Relaxed structures from a DFT study of an O vacancy near the interface of amorphous HfO2 on amorphous InGaZn4O7

They can include metastable forms and reference structures, such as a clean host or a free molecule. Learned potentials proposed many of the starting structures, and made any amorphous part.

A periodic cell (Ga11Hf40In11O156Zn44, charge +2), relaxed in HSE06:
262
Lattice="11 0 0 0 11 0 0 0 26.5684" pbc="T T T"
O 4.373 8.618 0.007
O 2.973 6.435 0.515
O 10.935 7.135 0.529
In 1.456 2.575 0.888
O 6.715 9.018 0.928
O 9.688 9.521 0.904
Zn 7.317 7.165 1.105
Zn 0.11 10.828 1.072
O 1.878 10.008 1.224
O 6.156 5.599 1.29
Zn 2.846 8.373 1.278
Zn 5.877 1.825 1.424
O 1.258 4.543 1.421
O 5.12 0.014 1.53
In 7.95 10.531 1.585
Zn 4.366 5.993 1.896
O 10.837 1.607 2.02
Zn 3.269 0.064 2.15
Zn 10.145 7.899 2.195
O 7.771 1.446 2.306
O 2.587 1.862 2.482
O 5.32 3.287 2.54
Zn 5.496 9.192 2.524
O 8.852 4.121 2.672
Zn 6.87 4.389 2.689
O 4.175 7.834 2.736
Ga 9.264 2.365 2.779
O 8.396 7.238 2.776
Zn 1.426 5.184 3.2
O 3.413 5.458 3.577
O 7.018 9.953 3.587
In 3.696 3.227 3.741
O 0.063 6.497 3.655
Zn 0.945 1.836 3.753
O 10.25 9.151 3.928
O 3.939 10.523 3.993
In 9.001 5.679 4.125
Zn 5.73 0.222 4.403
O 1.686 3.54 4.401
Ga 3.66 7.126 4.444
Zn 8.174 8.633 4.417
O 9.921 1.849 4.499
O 7.043 4.841 4.612
O 2.172 8.315 4.609
Zn 10.094 10.914 4.734
Ga 0.378 7.917 4.79
O 4.955 2.059 5.036
O 1.252 0.278 5.11
Ga 2.711 10.005 5.205
Zn 6.326 3.334 5.496
O 5.045 7.394 5.594
O 8.248 7.148 5.662
Zn 0.972 4.597 5.931
O 9.985 4.894 5.853
Zn 9.51 3.002 6.116
Zn 6.48 6.116 6.059
O 8.868 10.403 6.137
O 2.238 5.951 6.413
O 5.97 10.844 6.385
O 0.025 7.88 6.58
Ga 1.15 1.265 6.701
Zn 5.339 8.961 6.705
Zn 4.607 1.283 6.785
O 7.713 2.369 6.761
O 0.398 2.901 6.93
O 5.338 4.471 6.903
O 3.314 9.503 6.902
Ga 7.639 0.463 6.979
In 9.446 6.483 7.313
Zn 10.123 9.501 7.355
O 2.811 1.074 7.461
Zn 3.645 5.168 7.484
Zn 1.869 7.468 7.636
O 0.143 0.157 7.768
O 7.651 5.41 7.954
O 6.326 8.263 8.279
In 6.551 3.559 8.417
Ga 2.638 10.354 8.517
O 5.183 1.946 8.551
Zn 0.63 3.812 8.727
O 9.341 8.305 8.735
O 7.656 0.181 8.793
O 10.711 5.54 8.756
O 2.599 4.011 8.944
O 3.48 6.773 8.854
O 1.477 8.937 8.895
Zn 3.279 2.218 9.296
Zn 4.608 8.253 9.33
Ga 0.259 0.811 9.498
In 6.764 6.343 9.539
Zn 5.703 0.425 9.605
O 4.178 10.126 9.661
O 10.706 2.49 9.812
In 7.659 9.259 9.792
O 2.054 0.633 9.899
O 5.357 4.815 10.037
In 10.864 8.79 10.241
O 7.334 3.019 10.378
In 3.294 5.41 10.435
O 10.168 10.732 10.438
Zn 8.145 1.244 10.545
Ga 10.29 5.83 10.499
O 6.075 7.881 10.731
O 8.423 6.04 10.866
O 6.79 10.866 11.142
O 4.044 1.942 11.191
O 0.466 7.079 11.185
Zn 5.566 3.263 11.363
O 8.864 8.782 11.483
Zn 8.402 4.173 11.584
In 3.409 10.863 11.639
O 10.416 4.467 11.732
Zn 10.704 2.53 11.757
O 2.254 4.559 12.051
O 3.704 6.777 12.086
O 1.751 9.725 12.175
O 9.066 1.474 12.333
Zn 2.04 7.831 12.332
Ga 5.225 7.759 12.342
Zn 9.416 10.506 12.259
Zn 2.651 2.67 12.371
Zn 8.321 7.28 12.552
O 4.728 9.451 12.753
O 0.995 1.771 12.946
Zn 6.347 10.7 13.046
O 5.132 3.934 13.144
Zn 0.478 5.384 13.148
O 8.144 4.005 13.455
Zn 3.485 5.063 13.541
O 6.471 7.023 13.455
O 3.863 0.571 13.715
Zn 1.099 10.658 13.81
O 6.62 1.532 13.853
Ga 8.353 2.249 13.947
Zn 6.536 4.986 13.932
O 9.547 6.614 13.907
O 1.409 6.977 13.942
O 10.218 9.881 13.886
O 7.312 9.546 14.319
O 2.912 3.03 14.372
Zn 10.799 8.046 14.394
Hf 4.815 2.153 14.607
Zn 3.848 9.764 14.573
O 10.89 4.279 14.745
Hf 0.965 2.536 14.91
O 9.632 1.665 15.208
O 1.999 9.278 15.191
O 3.22 5.628 15.358
Hf 8.88 10.212 15.44
O 1.194 0.681 15.526
O 7.37 5.909 15.477
Hf 6.627 7.863 15.501
Hf 9.433 5.446 15.567
O 4.438 8.141 15.602
O 5.251 3.875 15.912
Hf 2.274 7.302 15.926
O 8.256 3.772 16.13
O 8.54 8.297 16.177
O 4.933 1.148 16.309
O 0.178 6.97 16.252
O 7.755 0.564 16.444
O 10.537 9.636 16.481
O 1.759 3.192 16.685
Hf 3.367 4.398 16.963
O 6.175 9.382 16.955
Hf 1.421 10.337 17.035
Hf 6.597 4.776 17.128
Hf 8.856 2.175 17.265
O 5.899 6.725 17.25
Hf 6.074 0.335 17.641
O 2.7 8.74 17.564
O 9.051 6.098 17.662
Hf 10.086 8.006 17.687
O 2.632 6.108 17.805
Hf 4.736 8.314 17.88
O 10.312 3.538 17.977
O 2.149 0.807 18.122
O 10.377 1.015 18.093
O 4.917 4.378 18.361
Hf 1.03 2.36 18.485
O 7.683 3.628 18.56
O 0.239 9.589 18.744
O 7.81 0.944 18.844
O 4.822 10.147 18.801
O 8.679 9.015 18.875
O 2.479 3.804 19.001
O 5.318 1.704 19.232
Hf 9.395 4.853 19.267
O 0.399 7.115 19.27
Hf 9.555 10.833 19.608
Hf 1.849 5.733 19.803
O 5.767 7.767 19.753
Hf 4.288 3.345 20.008
O 0.14 4.568 20.292
Hf 7.715 8.085 20.39
Hf 1.164 8.836 20.35
Hf 4.435 0.125 20.468
O 0.817 1.956 20.466
Hf 7.326 2.216 20.542
O 2.821 7.535 20.495
O 2.509 10.358 20.577
O 8.915 6.538 20.704
O 8.736 3.798 20.831
O 9.193 1.377 20.889
O 5.939 3.694 21.066
O 3.393 4.954 21.088
O 0.006 10.459 21.092
O 3.446 1.761 21.176
O 6.297 0.551 21.292
O 8.496 9.749 21.282
Hf 10.41 2.913 21.604
Hf 4.684 7.586 21.561
Hf 1.696 0.733 21.888
O 4.718 9.633 21.853
O 10.993 8.135 22.032
O 1.25 6.006 22.232
O 6.738 8.224 22.19
O 5.664 6.075 22.472
Hf 9.964 6.257 22.604
O 7.424 2.498 22.745
O 1.461 3.187 22.809
Hf 6.519 10.246 22.799
O 10.873 1.179 22.949
Hf 9.955 10.023 22.861
Hf 6.393 4.251 23.015
Hf 2.69 4.668 22.963
O 10.203 4.28 23.097
O 1.672 9.793 23.084
O 3.565 7.486 23.282
O 8.101 5.623 23.355
Hf 1.542 7.739 23.437
O 4.464 3.612 23.589
O 8.981 8.141 23.628
O 8.279 10.917 23.631
O 2.344 1.063 23.86
Hf 7.067 7.234 24.072
O 5.691 0.649 24.192
O 10.948 6.772 24.497
O 6.057 8.998 24.514
Hf 0.527 2.4 24.572
Hf 7.672 1.608 24.664
O 2.406 5.756 24.678
Zn 9.164 4.176 24.824
O 10.752 9.749 24.774
Hf 4.031 1.991 24.857
O 9.522 2.147 24.996
O 7.239 3.709 24.985
O 5.608 6.115 25.113
Hf 1.871 10.435 25.106
Hf 3.91 7.161 25.347
O 2.088 8.391 25.297
O 2.381 2.991 25.605
O 10.992 4.128 25.67
Hf 9.866 8.16 25.662
O 3.678 0.12 25.775
O 8.137 7.191 25.873
O 0.801 0.938 26.072
Hf 5.529 10.237 26.1
O 7.238 0.451 26.321
O 5.18 2.649 26.317
Zn 5.963 4.467 26.271
Hf 1.091 5.683 26.32

A periodic cell (Ga11Hf40In11O156Zn44, charge +2), relaxed in HSE06:
262
Lattice="11 0 0 0 11 0 0 0 26.5684" pbc="T T T"
O 3.028 6.547 0.497
O 0.081 7.312 0.68
In 1.482 2.691 0.884
O 6.792 9.049 0.896
O 9.715 9.639 0.972
O 1.926 10.12 1.067
Zn 0.089 10.97 1.115
Zn 7.38 7.194 1.157
O 6.176 5.656 1.272
Zn 2.891 8.442 1.257
Zn 5.928 1.901 1.374
O 1.33 4.644 1.44
O 5.231 0.062 1.566
In 7.944 10.611 1.613
Zn 4.378 6.037 1.87
Zn 3.354 0.161 2.089
O 10.861 1.712 2.059
O 7.779 1.523 2.337
Zn 10.184 7.97 2.282
O 2.608 1.916 2.461
O 5.309 3.35 2.482
Zn 5.557 9.213 2.488
O 8.858 4.184 2.687
Zn 6.87 4.433 2.681
O 4.204 7.899 2.716
Ga 9.274 2.431 2.816
O 8.426 7.3 2.83
Zn 1.453 5.239 3.233
O 3.446 5.515 3.575
O 7.044 9.984 3.595
In 3.72 3.276 3.727
O 0.074 6.502 3.733
Zn 0.976 1.885 3.76
O 10.3 9.179 3.977
O 3.928 10.582 3.953
In 9.003 5.718 4.157
Zn 5.73 0.26 4.364
O 1.717 3.579 4.414
Ga 3.701 7.19 4.411
O 9.924 1.882 4.526
Zn 8.194 8.689 4.48
O 7.032 4.879 4.608
O 2.195 8.349 4.602
Ga 0.414 7.928 4.841
Zn 10.12 10.951 4.758
O 4.969 2.101 5.02
O 1.264 0.323 5.107
Ga 2.725 10.051 5.181
Zn 6.337 3.369 5.507
O 5.061 7.439 5.585
O 8.243 7.175 5.701
Zn 0.954 4.61 5.941
O 9.968 4.909 5.882
Zn 9.507 3.02 6.143
Zn 6.474 6.15 6.064
O 8.869 10.403 6.133
O 5.977 10.879 6.355
O 2.208 5.951 6.457
O 0.028 7.888 6.617
Ga 1.158 1.292 6.706
Zn 5.351 9.004 6.697
Zn 4.612 1.307 6.768
O 7.713 2.386 6.77
O 0.394 2.918 6.946
O 5.356 4.505 6.915
O 3.341 9.575 6.874
Ga 7.64 0.476 6.971
In 9.445 6.495 7.342
Zn 10.123 9.511 7.372
O 2.818 1.118 7.467
Zn 3.648 5.174 7.475
Zn 1.822 7.421 7.705
O 0.145 0.171 7.76
O 7.673 5.4 7.991
O 6.337 8.276 8.258
In 6.57 3.562 8.428
O 5.202 1.956 8.543
Ga 2.64 10.359 8.493
Zn 0.633 3.82 8.743
O 7.661 0.188 8.782
O 10.721 5.55 8.774
O 9.357 8.319 8.758
O 2.604 4.008 8.939
O 3.483 6.768 8.864
O 1.479 8.945 8.895
Zn 3.279 2.214 9.281
Zn 4.617 8.253 9.297
Ga 0.251 0.818 9.494
Zn 5.704 0.423 9.594
In 6.769 6.335 9.558
O 4.179 10.125 9.633
O 10.707 2.496 9.825
In 7.669 9.265 9.78
O 2.043 0.616 9.889
O 5.371 4.795 10.046
In 10.89 8.823 10.284
O 7.354 3.008 10.418
In 3.309 5.383 10.43
Ga 10.285 5.826 10.517
O 10.148 10.766 10.457
Zn 8.167 1.224 10.564
O 6.073 7.887 10.708
O 8.421 6.021 10.891
O 6.795 10.864 11.126
O 4.029 1.915 11.16
O 0.463 7.073 11.175
Zn 5.552 3.198 11.329
O 8.876 8.803 11.482
Zn 8.421 4.154 11.623
In 3.369 10.825 11.601
O 10.417 4.446 11.742
Zn 10.694 2.497 11.773
O 2.256 4.497 12.033
O 3.704 6.738 12.077
O 1.695 9.671 12.117
Zn 2.028 7.785 12.32
Ga 5.205 7.756 12.313
Zn 9.437 10.504 12.308
O 9.048 1.47 12.393
Zn 2.643 2.599 12.387
Zn 8.317 7.311 12.534
O 4.71 9.451 12.694
O 0.981 1.692 12.94
Zn 6.35 10.674 13.019
O 5.102 3.864 13.115
Zn 0.569 5.278 13.136
O 6.476 6.996 13.376
O 8.198 4.027 13.545
Zn 3.462 5.008 13.524
O 3.813 0.555 13.651
Zn 6.446 4.984 13.801
Zn 1.099 10.557 13.819
O 6.599 1.512 13.852
O 9.467 6.576 13.914
O 1.425 6.89 13.912
O 10.212 9.788 13.929
Ga 8.319 2.211 14.036
O 7.274 9.496 14.29
O 2.871 2.974 14.384
Zn 10.795 7.922 14.421
Hf 4.771 2.098 14.606
Zn 3.885 9.774 14.553
O 10.881 4.198 14.708
Hf 0.904 2.405 14.916
O 2.047 9.259 15.146
O 9.669 1.637 15.237
Hf 9.185 5.146 15.301
O 3.24 5.543 15.337
O 7.164 5.78 15.408
Hf 6.58 7.803 15.449
O 4.476 8.064 15.428
Hf 8.848 10.142 15.456
O 1.158 0.57 15.56
Hf 2.393 7.291 15.872
O 5.156 3.734 15.958
O 8.062 3.533 16.061
O 8.489 8.237 16.156
O 4.851 1.002 16.255
O 0.381 7.282 16.27
O 7.734 0.529 16.432
O 10.404 9.699 16.638
O 1.712 3.053 16.683
Hf 3.304 4.295 16.918
O 6.132 9.355 16.908
Hf 1.382 10.156 17.033
Hf 6.523 4.703 17.13
Hf 8.821 2.098 17.329
O 9.018 5.874 17.337
O 5.91 6.699 17.266
O 2.838 8.683 17.492
Hf 6.03 0.298 17.614
Hf 10.015 7.859 17.623
O 2.613 6.05 17.752
Hf 4.797 8.285 17.932
O 2.107 0.615 18.124
O 10.334 3.415 18.06
O 10.343 0.907 18.19
O 4.839 4.375 18.349
Hf 1.029 2.189 18.476
O 7.67 3.595 18.527
O 7.751 0.92 18.831
O 0.308 9.227 18.827
O 0.04 6.487 18.944
O 8.625 8.932 18.904
O 4.895 10.116 18.866
O 2.389 3.747 18.961
Hf 9.481 4.898 19.135
O 5.273 1.708 19.208
Hf 1.804 5.699 19.638
Hf 9.448 10.735 19.619
O 5.719 7.741 19.777
Hf 4.235 3.362 20.019
O 2.662 7.483 20.426
Hf 7.654 8.035 20.435
Hf 4.483 0.158 20.501
O 0.817 1.999 20.501
Hf 7.289 2.262 20.512
O 8.819 6.46 20.512
O 0.025 4.671 20.609
Hf 1.203 8.973 20.592
O 2.524 10.45 20.585
O 8.751 3.833 20.78
O 9.104 1.339 20.871
O 5.905 3.711 21.027
O 3.236 4.899 21.042
O 10.878 10.508 21.054
O 3.464 1.786 21.214
O 6.306 0.607 21.328
O 8.387 9.726 21.352
Hf 10.313 2.798 21.594
Hf 4.624 7.597 21.583
O 4.771 9.661 21.863
Hf 1.728 0.792 21.954
O 10.783 7.961 22.017
Hf 10.095 5.897 22.159
O 5.442 5.978 22.293
O 6.701 8.132 22.252
O 1.211 5.974 22.431
O 7.436 2.6 22.717
O 1.452 9.667 22.741
Hf 6.615 10.223 22.784
O 1.615 3.127 22.911
Hf 9.975 10.086 22.944
O 10.894 1.194 22.988
Hf 6.427 4.364 22.961
Hf 2.757 4.695 22.992
O 10.225 4.091 23.175
O 8.178 5.809 23.166
O 3.461 7.53 23.24
Hf 1.39 7.741 23.503
O 8.323 0.113 23.576
O 4.536 3.653 23.595
O 2.44 0.857 23.896
O 8.88 8.575 23.958
O 5.722 0.653 24.199
Hf 7.271 7.326 24.207
O 6.093 9.027 24.522
Hf 0.497 2.495 24.592
Hf 7.658 1.721 24.651
O 2.477 5.791 24.738
O 10.969 6.871 24.72
Hf 4.078 2.026 24.829
O 10.934 9.812 24.817
O 7.32 3.889 24.921
Zn 9.225 4.289 24.92
O 5.674 6.206 25.029
O 9.507 2.221 25.071
Hf 3.957 7.257 25.282
O 2.185 8.497 25.252
Hf 1.957 10.505 25.391
O 2.426 2.977 25.58
O 0.051 4.204 25.732
Hf 9.928 8.294 25.784
O 3.772 0.269 25.934
O 8.296 7.095 25.977
O 0.791 1.055 26.131
Hf 5.604 10.303 26.078
O 5.326 2.704 26.221
Zn 6.015 4.567 26.218
O 7.291 0.519 26.322
Hf 1.128 5.823 26.35
O 4.412 8.706 26.556

A periodic cell (Ga11Hf40In11O156Zn44), relaxed in HSE06:
262
Lattice="11 0 0 0 11 0 0 0 26.5684" pbc="T T T"
O 3.041 6.464 0.452
O 0.04 7.228 0.637
In 1.501 2.644 0.877
O 6.756 9.023 0.908
O 9.711 9.575 0.97
O 1.916 10.064 1.065
Zn 0.12 10.904 1.073
O 6.172 5.631 1.242
Zn 7.36 7.178 1.162
Zn 2.881 8.406 1.239
Zn 5.921 1.859 1.387
O 1.311 4.608 1.403
O 5.175 0.04 1.504
In 7.954 10.558 1.617
Zn 4.378 5.992 1.87
O 10.858 1.672 1.998
Zn 3.308 0.098 2.095
O 7.777 1.495 2.283
Zn 10.178 7.932 2.275
O 5.274 3.342 2.414
O 2.612 1.878 2.453
Zn 5.52 9.199 2.524
O 8.848 4.157 2.646
Zn 6.857 4.394 2.666
O 4.18 7.852 2.691
Ga 9.276 2.404 2.775
O 8.412 7.274 2.809
Zn 1.433 5.205 3.207
O 3.432 5.473 3.545
O 7.031 9.972 3.581
Zn 0.962 1.857 3.74
In 3.722 3.25 3.732
O 0.067 6.497 3.68
O 3.951 10.533 3.939
O 10.284 9.156 3.955
In 8.993 5.693 4.138
Zn 5.738 0.249 4.392
O 1.695 3.56 4.374
Ga 3.666 7.136 4.419
O 9.929 1.863 4.482
Zn 8.195 8.69 4.5
O 7.021 4.861 4.574
O 2.185 8.334 4.556
Zn 10.126 10.932 4.742
Ga 0.408 7.911 4.814
O 4.988 2.086 5.004
O 1.269 0.297 5.086
Ga 2.729 10.019 5.171
Zn 6.366 3.353 5.523
O 5.067 7.429 5.537
O 8.242 7.15 5.684
Zn 0.988 4.612 5.918
O 9.995 4.901 5.852
Zn 6.471 6.136 6.047
Zn 9.533 3.006 6.122
O 8.858 10.356 6.1
O 2.27 5.97 6.373
O 5.969 10.855 6.371
O 0.051 7.873 6.599
Ga 1.172 1.276 6.686
O 7.741 2.358 6.748
Zn 5.341 8.97 6.689
Zn 4.631 1.323 6.774
O 0.423 2.914 6.923
O 5.38 4.505 6.915
O 3.307 9.492 6.872
Ga 7.652 0.453 6.955
In 9.458 6.474 7.33
Zn 10.137 9.498 7.346
O 2.832 1.069 7.447
Zn 3.658 5.167 7.467
Zn 1.886 7.471 7.634
O 0.126 0.179 7.74
O 7.716 5.374 8.001
O 6.333 8.248 8.255
In 6.612 3.54 8.426
Ga 2.655 10.352 8.493
O 5.197 1.958 8.562
Zn 0.634 3.816 8.72
O 9.363 8.317 8.742
O 7.672 0.181 8.778
O 10.739 5.55 8.786
O 2.604 4.005 8.935
O 3.466 6.769 8.851
O 1.484 8.951 8.898
Zn 3.288 2.216 9.285
Zn 4.619 8.241 9.292
Ga 0.259 0.816 9.475
In 6.764 6.316 9.546
Zn 5.722 0.403 9.572
O 4.186 10.118 9.646
O 10.701 2.494 9.811
In 7.663 9.247 9.765
O 2.055 0.631 9.884
O 5.351 4.805 10.087
In 10.873 8.799 10.242
In 3.295 5.392 10.426
Zn 8.168 1.237 10.54
O 7.359 3.02 10.463
Ga 10.286 5.824 10.521
O 10.18 10.761 10.464
O 6.068 7.883 10.72
O 8.422 6.033 10.918
O 6.806 10.877 11.14
O 4.018 1.933 11.208
O 0.449 7.081 11.22
Zn 5.545 3.222 11.339
O 8.864 8.803 11.486
In 3.398 10.844 11.602
Zn 10.695 2.508 11.744
Zn 8.416 4.173 11.651
O 10.415 4.456 11.768
O 2.244 4.533 12.076
O 3.698 6.741 12.128
O 1.747 9.707 12.182
Zn 2.026 7.809 12.322
Ga 5.208 7.757 12.316
Zn 9.426 10.506 12.273
O 9.063 1.48 12.397
Zn 2.629 2.638 12.384
Zn 8.309 7.31 12.533
O 4.724 9.449 12.744
O 0.971 1.73 12.952
Zn 6.352 10.687 13.02
Zn 0.587 5.32 13.125
O 5.125 3.879 13.167
O 6.455 7.011 13.435
Zn 3.498 5.056 13.532
O 8.224 4.059 13.603
O 3.846 0.562 13.714
Zn 6.483 5.01 13.836
Zn 1.091 10.607 13.814
O 6.62 1.521 13.886
O 1.404 6.95 13.947
O 10.199 9.829 13.919
Ga 8.338 2.227 13.993
O 9.439 6.631 13.972
O 7.258 9.499 14.327
O 2.873 2.993 14.41
Zn 10.787 7.972 14.426
Hf 4.784 2.121 14.609
Zn 3.861 9.76 14.552
O 10.891 4.255 14.732
Hf 0.916 2.47 14.901
O 2.032 9.287 15.189
O 9.645 1.687 15.263
Hf 9.232 5.218 15.374
O 3.199 5.582 15.358
Hf 8.838 10.148 15.446
O 7.207 5.829 15.477
Hf 6.58 7.829 15.493
O 1.161 0.633 15.551
O 4.455 8.099 15.562
Hf 2.335 7.315 15.913
O 5.131 3.8 15.952
O 8.092 3.63 16.155
O 8.483 8.273 16.219
O 4.908 1.097 16.312
O 0.341 7.214 16.322
O 7.736 0.52 16.443
O 10.452 9.68 16.553
O 1.665 3.127 16.697
Hf 3.27 4.337 16.939
O 6.141 9.364 16.961
Hf 1.394 10.259 17.033
Hf 6.468 4.72 17.13
Hf 8.829 2.089 17.289
O 5.876 6.697 17.305
O 9.162 5.976 17.473
O 2.749 8.72 17.558
Hf 6.042 0.314 17.652
Hf 10.051 7.961 17.667
O 2.592 6.066 17.803
Hf 4.744 8.304 17.923
O 2.144 0.711 18.135
O 10.354 0.944 18.133
O 10.278 3.442 18.094
O 4.807 4.353 18.362
Hf 1.014 2.251 18.481
O 7.609 3.664 18.589
O 7.782 0.96 18.834
O 0.24 9.528 18.78
O 4.816 10.141 18.837
O 8.649 9.015 18.91
O 2.371 3.763 18.999
O 5.297 1.685 19.246
Hf 9.274 4.803 19.177
O 0.375 7.087 19.324
Hf 9.524 10.779 19.643
Hf 1.846 5.734 19.765
O 5.748 7.813 19.765
Hf 4.223 3.316 20.012
Hf 7.666 8.085 20.419
Hf 1.113 8.8 20.413
Hf 4.439 0.103 20.514
O 0.781 1.968 20.489
O 10.954 4.725 20.495
O 8.843 6.495 20.454
O 2.81 7.498 20.454
Hf 7.259 2.214 20.566
O 2.499 10.304 20.636
O 9.131 1.347 20.896
O 8.693 3.803 20.866
O 5.883 3.68 21.036
O 3.289 4.871 21.056
O 10.952 10.429 21.117
O 3.408 1.728 21.172
O 6.301 0.546 21.307
O 8.437 9.739 21.355
Hf 10.335 2.817 21.62
Hf 4.643 7.618 21.582
Hf 1.68 0.698 21.912
O 4.764 9.665 21.907
O 10.841 8.019 22.05
Hf 10.094 5.952 22.13
O 6.728 8.149 22.229
O 1.264 5.995 22.259
O 5.464 5.982 22.273
O 7.366 2.551 22.743
Hf 6.627 10.218 22.81
O 1.516 3.18 22.857
O 10.874 1.194 22.975
Hf 6.42 4.36 22.958
Hf 2.753 4.653 22.983
Hf 9.975 10.067 22.992
O 10.202 4.179 23.126
O 8.161 5.825 23.094
O 1.47 9.759 23.074
O 3.501 7.567 23.257
Hf 1.432 7.698 23.493
O 8.321 0.108 23.592
O 4.513 3.623 23.566
O 2.407 0.98 23.832
O 8.876 8.535 23.927
O 5.731 0.626 24.179
Hf 7.256 7.299 24.182
O 6.096 8.995 24.515
Hf 0.533 2.448 24.587
O 10.948 6.84 24.628
Hf 7.639 1.71 24.688
O 2.43 5.799 24.652
Hf 4.087 1.979 24.815
O 7.354 3.905 24.903
Zn 9.256 4.272 24.898
O 10.807 9.849 24.919
O 9.517 2.217 25.031
O 5.663 6.144 24.982
Hf 1.899 10.448 25.182
Hf 3.963 7.216 25.28
O 2.127 8.412 25.297
O 2.47 2.986 25.577
O 0.078 4.174 25.679
O 3.731 0.171 25.798
Hf 9.908 8.242 25.78
O 8.26 7.071 25.955
O 0.839 1.017 26.074
Hf 5.584 10.265 26.084
O 5.42 2.627 26.156
Zn 6.043 4.528 26.22
O 7.306 0.444 26.297
Hf 1.135 5.787 26.33
O 4.411 8.65 26.534
